Relaxed structures from a DFT study of CpH adsorbed on Ir(111), with a quarter layer of O in fcc hollows (2×2)

They can include metastable forms and reference structures, such as a clean host or a free molecule. Learned potentials proposed many of the starting structures, and made any amorphous part.

A slab (C5H6Ir64O4), relaxed in r2SCAN+rVV10 with the first 32 atoms held:
79
Lattice="10.8437 0 0 -5.4218 9.3909 0 0 0 29" pbc="T T F"
Ir 0 1.565 5
Ir 2.711 1.565 5
Ir 5.422 1.565 5
Ir 8.133 1.565 5
Ir -1.355 3.913 5
Ir 1.355 3.913 5
Ir 4.066 3.913 5
Ir 6.777 3.913 5
Ir -2.711 6.261 5
Ir 0 6.261 5
Ir 2.711 6.261 5
Ir 5.422 6.261 5
Ir -4.066 8.608 5
Ir -1.355 8.608 5
Ir 1.355 8.608 5
Ir 4.066 8.608 5
Ir 1.355 0.783 7.213
Ir 4.066 0.783 7.213
Ir 6.777 0.783 7.213
Ir 9.488 0.783 7.213
Ir 0 3.13 7.213
Ir 2.711 3.13 7.213
Ir 5.422 3.13 7.213
Ir 8.133 3.13 7.213
Ir -1.355 5.478 7.213
Ir 1.355 5.478 7.213
Ir 4.066 5.478 7.213
Ir 6.777 5.478 7.213
Ir -2.711 7.826 7.213
Ir 0 7.826 7.213
Ir 2.711 7.826 7.213
Ir 5.422 7.826 7.213
Ir 10.84 0 9.38
Ir 1.351 2.346 9.402
Ir 4.068 2.347 9.377
Ir -1.355 2.364 9.407
Ir 6.788 2.357 9.421
Ir -2.695 4.696 9.418
Ir -0.001 4.693 9.405
Ir 2.709 4.694 9.373
Ir 5.424 4.687 9.378
Ir -4.061 7.043 9.401
Ir -1.322 7.046 9.411
Ir 1.357 7.036 9.395
Ir 4.081 7.033 9.446
Ir -2.711 9.387 9.376
Ir 0.013 9.387 9.368
Ir 2.713 9.387 9.39
Ir 4.055 3.914 11.534
Ir -2.712 6.345 11.544
Ir 0.039 1.601 11.632
Ir 2.655 1.59 11.635
Ir 5.459 1.578 11.622
Ir 8.074 1.594 11.633
Ir 1.365 3.845 11.626
Ir 6.736 3.91 11.59
Ir 5.405 6.236 11.608
Ir 2.734 6.296 11.627
Ir -4.095 8.609 11.552
Ir -1.357 8.63 11.593
Ir 1.341 8.611 11.568
Ir 4.055 8.552 11.642
Ir -1.38 3.921 11.651
Ir -0.088 6.316 11.797
O 4.055 0.813 12.889
O 9.484 0.79 12.864
O 1.419 5.429 12.878
O 6.233 4.904 13.332
C -2.576 6.342 13.635
C -1.311 4.333 13.728
C -1.174 5.827 13.677
H -2.723 7.338 14.049
H -0.444 3.808 14.128
C 7.318 5.271 14.196
H 7.761 3.119 14.297
H -0.462 6.312 14.351
C 8.241 4.078 14.504
H 6.823 5.639 15.102
H -2.362 4.097 15.574

A slab (C5H6Ir64O4), relaxed in r2SCAN+rVV10 with the first 32 atoms held:
79
Lattice="10.8437 0 0 -5.4218 9.3909 0 0 0 29" pbc="T T F"
Ir 0 1.565 5
Ir 2.711 1.565 5
Ir 5.422 1.565 5
Ir 8.133 1.565 5
Ir -1.355 3.913 5
Ir 1.355 3.913 5
Ir 4.066 3.913 5
Ir 6.777 3.913 5
Ir -2.711 6.261 5
Ir 0 6.261 5
Ir 2.711 6.261 5
Ir 5.422 6.261 5
Ir -4.066 8.608 5
Ir -1.355 8.608 5
Ir 1.355 8.608 5
Ir 4.066 8.608 5
Ir 1.355 0.783 7.213
Ir 4.066 0.783 7.213
Ir 6.777 0.783 7.213
Ir 9.488 0.783 7.213
Ir 0 3.13 7.213
Ir 2.711 3.13 7.213
Ir 5.422 3.13 7.213
Ir 8.133 3.13 7.213
Ir -1.355 5.478 7.213
Ir 1.355 5.478 7.213
Ir 4.066 5.478 7.213
Ir 6.777 5.478 7.213
Ir -2.711 7.826 7.213
Ir 0 7.826 7.213
Ir 2.711 7.826 7.213
Ir 5.422 7.826 7.213
Ir 1.356 2.345 9.388
Ir 4.069 2.347 9.373
Ir 6.788 2.343 9.389
Ir -1.353 2.371 9.414
Ir -2.699 4.695 9.403
Ir -0.007 4.697 9.433
Ir 2.708 4.69 9.372
Ir 5.428 4.689 9.371
Ir -4.044 7.036 9.391
Ir 1.343 7.038 9.399
Ir 4.073 7.049 9.362
Ir -5.407 9.389 9.375
Ir -2.705 9.378 9.375
Ir 0.008 9.378 9.373
Ir 2.708 9.389 9.375
Ir -1.352 7.021 9.453
Ir 4.066 3.918 11.531
Ir 0.053 1.577 11.618
Ir 2.677 1.577 11.627
Ir 5.461 1.578 11.627
Ir 8.081 1.599 11.627
Ir 1.378 3.778 11.605
Ir 6.742 3.81 11.593
Ir 5.325 6.341 11.583
Ir 2.834 6.357 11.576
Ir -4.054 8.612 11.554
Ir -1.352 8.601 11.625
Ir 1.359 8.62 11.558
Ir 4.075 8.577 11.612
Ir -1.338 3.89 11.844
Ir -2.662 6.319 11.77
Ir -0.063 6.339 11.804
O 1.539 5.444 12.683
O 6.584 5.448 12.766
O 4.069 0.807 12.888
O 9.487 0.772 12.862
C -2.142 4.442 13.819
C -2.056 5.935 13.778
C -0.602 6.243 13.899
H 7.779 3.926 14.04
C -0.868 3.89 14.057
H -0.354 7.205 14.342
H -0.734 2.865 14.381
H -2.764 6.498 14.385
H 1.058 4.879 14.552
C -0.015 5.012 14.597
H -0.279 5.094 15.665

A slab (Ir64O4), relaxed in r2SCAN+rVV10 with the first 32 atoms held:
68
Lattice="10.8437 0 0 -5.4218 9.3909 0 0 0 25" pbc="T T F"
Ir 0 1.565 5
Ir 2.711 1.565 5
Ir 5.422 1.565 5
Ir 8.133 1.565 5
Ir -1.355 3.913 5
Ir 1.355 3.913 5
Ir 4.066 3.913 5
Ir 6.777 3.913 5
Ir -2.711 6.261 5
Ir 0 6.261 5
Ir 2.711 6.261 5
Ir 5.422 6.261 5
Ir -4.066 8.608 5
Ir -1.355 8.608 5
Ir 1.355 8.608 5
Ir 4.066 8.608 5
Ir 1.355 0.783 7.213
Ir 4.066 0.783 7.213
Ir 6.777 0.783 7.213
Ir 9.488 0.783 7.213
Ir 0 3.13 7.213
Ir 2.711 3.13 7.213
Ir 5.422 3.13 7.213
Ir 8.133 3.13 7.213
Ir -1.355 5.478 7.213
Ir 1.355 5.478 7.213
Ir 4.066 5.478 7.213
Ir 6.777 5.478 7.213
Ir -2.711 7.826 7.213
Ir 0 7.826 7.213
Ir 2.711 7.826 7.213
Ir 5.422 7.826 7.213
Ir -1.353 2.346 9.381
Ir 1.36 2.33 9.398
Ir 4.073 2.347 9.387
Ir 6.783 2.346 9.405
Ir -2.705 4.69 9.381
Ir 0.001 4.699 9.399
Ir 2.72 4.7 9.391
Ir 5.426 4.689 9.38
Ir -4.063 7.038 9.388
Ir -1.353 7.043 9.422
Ir 1.359 7.047 9.353
Ir 4.073 7.043 9.415
Ir -2.701 9.382 9.375
Ir 0.013 9.381 9.395
Ir 2.707 9.382 9.399
Ir 5.424 9.381 9.371
Ir 1.356 3.862 11.548
Ir 0.042 1.573 11.626
Ir 2.668 1.581 11.63
Ir 5.469 1.591 11.63
Ir 8.082 1.585 11.633
Ir -1.32 3.925 11.56
Ir 4.034 3.928 11.563
Ir 6.777 3.85 11.635
Ir -0.023 6.234 11.629
Ir 2.733 6.242 11.626
Ir -2.673 6.278 11.624
Ir 5.38 6.278 11.631
Ir -4.064 8.6 11.567
Ir -1.395 8.58 11.617
Ir 1.361 8.576 11.607
Ir 4.11 8.585 11.615
O 4.074 0.797 12.87
O 9.484 0.798 12.874
O 6.779 5.461 12.865
O 1.35 7.007 12.911

A slab (C5H6Ir64O4), relaxed in rev-vdW-DF2 with the first 32 atoms held:
79
Lattice="10.9141 0 0 -5.4571 9.4519 0 0 0 29.1885" pbc="T T F"
Ir 0 1.575 5.033
Ir 2.729 1.575 5.033
Ir 5.457 1.575 5.033
Ir 8.186 1.575 5.033
Ir -1.364 3.938 5.033
Ir 1.364 3.938 5.033
Ir 4.092 3.938 5.033
Ir 6.821 3.938 5.033
Ir -2.729 6.302 5.033
Ir 0 6.302 5.033
Ir 2.729 6.302 5.033
Ir 5.457 6.302 5.033
Ir -4.092 8.664 5.033
Ir -1.364 8.664 5.033
Ir 1.364 8.664 5.033
Ir 4.092 8.664 5.033
Ir 1.364 0.788 7.26
Ir 4.092 0.788 7.26
Ir 6.821 0.788 7.26
Ir 9.55 0.788 7.26
Ir 0 3.15 7.26
Ir 2.729 3.15 7.26
Ir 5.457 3.15 7.26
Ir 8.186 3.15 7.26
Ir -1.364 5.514 7.26
Ir 1.364 5.514 7.26
Ir 4.092 5.514 7.26
Ir 6.821 5.514 7.26
Ir -2.729 7.877 7.26
Ir 0 7.877 7.26
Ir 2.729 7.877 7.26
Ir 5.457 7.877 7.26
Ir 5.458 0.004 9.434
Ir 8.189 0.004 9.436
Ir -1.363 2.365 9.442
Ir -2.727 4.721 9.45
Ir 1.368 7.096 9.431
Ir 6.823 7.079 9.446
Ir -5.452 9.447 9.433
Ir -2.727 9.448 9.437
Ir 1.373 2.349 9.468
Ir 4.093 2.377 9.457
Ir 6.816 2.37 9.472
Ir 0.009 4.717 9.476
Ir 2.733 4.722 9.49
Ir 5.434 4.712 9.479
Ir -1.349 7.073 9.498
Ir 4.095 7.078 9.481
Ir 2.71 1.532 11.638
Ir -1.354 3.944 11.638
Ir 2.711 6.378 11.635
Ir -4.094 8.658 11.636
Ir 1.357 8.695 11.593
Ir 0.018 1.572 11.68
Ir 5.493 1.616 11.707
Ir 8.144 1.614 11.714
Ir 1.333 3.895 11.679
Ir 6.811 3.89 11.711
Ir -2.678 6.323 11.711
Ir 0.013 6.309 11.68
Ir 5.424 6.332 11.689
Ir -1.372 8.603 11.693
Ir 4.109 8.64 11.691
Ir 4.042 3.983 11.889
O 4.138 0.737 12.96
O 9.538 0.789 12.97
O 6.835 5.517 12.958
O 1.5 6.435 13.352
C 3.062 3.371 13.829
C 1.7 3.969 13.784
H 3.218 2.317 14.059
C 4.052 4.369 14.063
H 0.918 3.382 14.284
C 1.851 5.415 14.301
H 5.05 4.111 14.423
H 3.739 6.56 14.363
C 3.351 5.576 14.664
H 1.193 5.592 15.17
H 3.475 5.5 15.76

A slab (C5H6Ir64O4), relaxed in vdW-DF2 with the first 32 atoms held:
79
Lattice="11.2731 0 0 -5.6365 9.7628 0 0 0 30.1484" pbc="T T F"
Ir 0 1.627 5.198
Ir 2.818 1.627 5.198
Ir 5.637 1.627 5.198
Ir 8.455 1.627 5.198
Ir -1.409 4.068 5.198
Ir 1.409 4.068 5.198
Ir 4.227 4.068 5.198
Ir 7.045 4.068 5.198
Ir -2.818 6.509 5.198
Ir 0 6.509 5.198
Ir 2.818 6.509 5.198
Ir 5.637 6.509 5.198
Ir -4.227 8.949 5.198
Ir -1.409 8.949 5.198
Ir 1.409 8.949 5.198
Ir 4.227 8.949 5.198
Ir 1.409 0.814 7.499
Ir 4.227 0.814 7.499
Ir 7.045 0.814 7.499
Ir 9.864 0.814 7.499
Ir 0 3.254 7.499
Ir 2.818 3.254 7.499
Ir 5.637 3.254 7.499
Ir 8.455 3.254 7.499
Ir -1.409 5.695 7.499
Ir 1.409 5.695 7.499
Ir 4.227 5.695 7.499
Ir 7.045 5.695 7.499
Ir -2.818 8.136 7.499
Ir 0 8.136 7.499
Ir 2.818 8.136 7.499
Ir 5.637 8.136 7.499
Ir 5.638 0.006 9.734
Ir 8.458 0.009 9.736
Ir -1.409 2.441 9.744
Ir 1.411 7.332 9.727
Ir 7.044 7.308 9.75
Ir -5.631 9.756 9.732
Ir -2.819 9.758 9.735
Ir 1.416 2.43 9.765
Ir 4.225 2.453 9.758
Ir 7.033 2.456 9.778
Ir -2.816 4.877 9.754
Ir 0.015 4.867 9.783
Ir 2.825 4.873 9.793
Ir 5.609 4.867 9.789
Ir -1.393 7.304 9.811
Ir 4.22 7.308 9.787
Ir 2.754 1.587 12.014
Ir -1.389 4.068 12.013
Ir 2.803 6.606 12.015
Ir -4.223 8.929 12.009
Ir 1.401 8.992 11.96
Ir 0.069 1.639 12.084
Ir 5.698 1.7 12.12
Ir 8.357 1.7 12.13
Ir 1.379 4.01 12.083
Ir 7.028 3.98 12.119
Ir -2.699 6.547 12.127
Ir 0.012 6.525 12.072
Ir 5.54 6.574 12.087
Ir -1.413 8.844 12.112
Ir 4.247 8.889 12.094
Ir 4.168 4.129 12.321
O 4.26 0.778 13.296
O 9.843 0.828 13.291
O 7.055 5.715 13.264
O 1.583 6.622 13.786
C 3.128 3.525 14.345
C 1.768 4.126 14.254
H 3.28 2.469 14.509
C 4.118 4.504 14.602
H 0.977 3.555 14.736
C 1.914 5.591 14.761
H 3.831 6.704 14.86
H 5.108 4.244 14.953
C 3.42 5.743 15.167
H 1.242 5.778 15.603
H 3.512 5.687 16.259
